Relaxed structures: Pm-3m LaZn(110) on F-43m LuNiSb(110)

4 cells of LaZn(110) on 3 of LuNiSb(110), with [001] along [1-1-2]; the film is strained by +1.6% and +1.6% in the plane and −1.4% along its normal. The learned potential PET-MAD placed the film on the substrate, for up to three pairs of terminations. DFT then relaxed up to 6 Å on each side of the interface, with the rest of the substrate held and the rest of the film rigid, and the same atoms of each slab alone.

The interface (20 La, 33 Lu, 33 Ni, 33 Sb and 20 Zn atoms), relaxed in r2SCAN+rVV10:
139
Lattice="4.3831 6.1986 0 -8.7661 6.1986 0 0 0 48" pbc="T T F"
Sb -4.384 3.116 6.57
Sb -0.001 3.116 6.57
Sb -4.384 9.315 6.57
Lu 0 0.015 6.657
Lu -4.383 6.213 6.657
Lu 0 6.213 6.657
Ni -2.191 4.602 6.806
Ni 2.192 4.602 6.806
Ni -2.191 10.8 6.806
Lu -2.192 3.095 8.836
Sb -6.575 6.21 8.846
Sb -2.192 6.21 8.846
Sb 2.191 6.21 8.846
Lu -6.575 9.293 8.836
Lu -2.192 9.293 8.836
Ni 0 1.529 8.861
Ni -4.383 7.728 8.861
Ni 0 7.728 8.861
Sb 0 3.094 11.044
Ni -6.575 4.648 11.04
Ni -2.192 4.648 11.04
Ni 2.191 4.648 11.04
Lu -4.383 6.194 11.047
Lu 0 6.194 11.047
Sb -4.383 9.293 11.044
Sb 0 9.293 11.044
Lu -4.383 12.393 11.047
Ni 0 1.55 13.23
Lu -2.192 3.099 13.23
Lu 2.192 3.099 13.23
Sb -6.575 6.199 13.23
Sb -2.192 6.199 13.23
Sb 2.192 6.199 13.23
Ni -4.383 7.748 13.23
Ni 0 7.748 13.23
Lu -2.191 9.298 13.23
Lu 0 0 15.422
Sb -4.383 3.099 15.422
Sb 0 3.099 15.422
Ni -6.575 4.649 15.422
Ni -2.192 4.649 15.422
Ni 2.192 4.649 15.422
Lu -4.383 6.199 15.422
Lu 0 6.199 15.422
Sb -4.383 9.298 15.422
Ni 0 1.55 17.613
Lu -2.192 3.099 17.613
Lu 2.192 3.099 17.613
Sb -6.575 6.199 17.613
Sb -2.192 6.199 17.613
Sb 2.192 6.199 17.613
Ni -4.383 7.748 17.613
Ni 0 7.748 17.613
Lu -2.191 9.298 17.613
Lu 0 0 19.805
Sb -4.383 3.099 19.805
Sb 0 3.099 19.805
Ni -6.575 4.649 19.805
Ni -2.192 4.649 19.805
Ni 2.192 4.649 19.805
Lu -4.383 6.199 19.805
Lu 0 6.199 19.805
Sb -4.383 9.298 19.805
Ni 0 1.55 21.996
Lu -2.192 3.099 21.996
Lu 2.192 3.099 21.996
Sb -6.575 6.199 21.996
Sb -2.192 6.199 21.996
Sb 2.192 6.199 21.996
Ni -4.383 7.748 21.996
Ni 0 7.748 21.996
Lu -2.191 9.298 21.996
Sb 0.017 3.091 24.172
Ni 2.194 4.636 24.2
Ni -2.19 4.659 24.158
Lu -4.382 6.198 24.19
Lu -0.004 6.191 24.168
Sb -4.399 9.288 24.203
Sb -0.001 9.295 24.165
Ni -2.19 10.845 24.191
Lu -4.375 12.381 24.177
Ni -0.003 1.524 26.33
Lu -2.17 3.126 26.315
Sb 2.186 6.199 26.341
Ni 0.024 7.738 26.319
Sb -6.566 6.186 26.395
Sb -2.189 6.224 26.356
Ni -4.4 7.731 26.386
Lu -2.19 9.296 26.373
Lu 2.166 3.113 26.452
Sb -4.332 3.119 28.452
Ni -2.18 4.726 28.484
Lu 0.084 6.196 28.547
Lu 4.35 6.165 28.479
Sb -0.087 3.113 28.563
Lu -4.417 6.174 28.637
Sb -4.339 9.213 28.591
Ni -2.218 10.797 28.655
Ni 2.191 4.612 28.836
Zn 2.321 6.845 30.642
La -2.465 4.079 31.048
Zn -6.05 5.236 30.988
La -1.445 8.171 31.022
Zn 0.702 4.88 31.112
La -7.466 8.015 31.164
Zn -4.347 7.378 31.308
La -4.769 10.631 31.398
Zn -4.214 3.192 33.706
Zn -2.038 6.324 33.705
La 1.257 6.363 33.7
La -0.913 3.276 33.825
La -5.223 6.233 33.804
Zn -8.489 6.394 33.833
Zn -6.438 9.431 33.862
La -3.085 9.451 33.867
Zn -1.941 1.635 36.391
Zn -6.324 4.735 36.391
La -3.037 4.735 36.391
Zn 0.251 4.735 36.391
La -7.42 7.834 36.391
Zn -4.132 7.834 36.391
La -0.845 7.834 36.391
La -5.228 10.933 36.391
La -0.844 3.18 38.924
La -5.226 6.279 38.924
La 1.348 6.279 38.924
La -3.035 9.379 38.924
Zn -4.128 3.183 39.049
Zn -8.511 6.282 39.049
Zn -1.937 6.282 39.049
Zn -6.32 9.381 39.049
Zn -1.925 1.624 41.451
Zn -6.308 4.724 41.451
La -3.025 4.725 41.527
Zn 0.267 4.724 41.451
La -7.408 7.824 41.527
Zn -4.116 7.823 41.451
La -0.834 7.824 41.527
La -5.217 10.923 41.527

The strained slab of Pm-3m LaZn(110) alone (20 La and 20 Zn atoms), relaxed in r2SCAN+rVV10:
40
Lattice="4.3831 6.1986 0 -8.7661 6.1986 0 0 0 24" pbc="T T F"
Zn -1.881 1.563 6.903
Zn -6.264 4.662 6.903
La -2.975 4.662 6.914
Zn 0.311 4.662 6.903
La -7.358 7.761 6.914
Zn -4.072 7.762 6.903
La -0.784 7.761 6.914
La -5.167 10.86 6.914
Zn -4.074 3.115 9.364
La -0.787 3.115 9.399
Zn -8.457 6.214 9.364
La -5.17 6.215 9.399
Zn -1.883 6.214 9.364
La 1.405 6.215 9.399
Zn -6.266 9.314 9.364
La -2.978 9.314 9.399
Zn -1.886 1.568 11.996
Zn -6.269 4.668 11.996
La -2.982 4.668 11.996
Zn 0.306 4.668 11.996
La -7.365 7.767 11.996
Zn -4.078 7.767 11.996
La -0.79 7.767 11.996
La -5.173 10.866 11.996
La -0.789 3.113 14.529
La -5.172 6.212 14.529
La 1.403 6.212 14.529
La -2.98 9.312 14.529
Zn -4.073 3.116 14.655
Zn -8.457 6.215 14.655
Zn -1.882 6.215 14.655
Zn -6.265 9.314 14.655
Zn -1.87 1.557 17.056
Zn -6.253 4.657 17.056
La -2.97 4.658 17.132
Zn 0.322 4.657 17.056
La -7.354 7.757 17.132
Zn -4.061 7.756 17.056
La -0.779 7.757 17.132
La -5.162 10.856 17.132
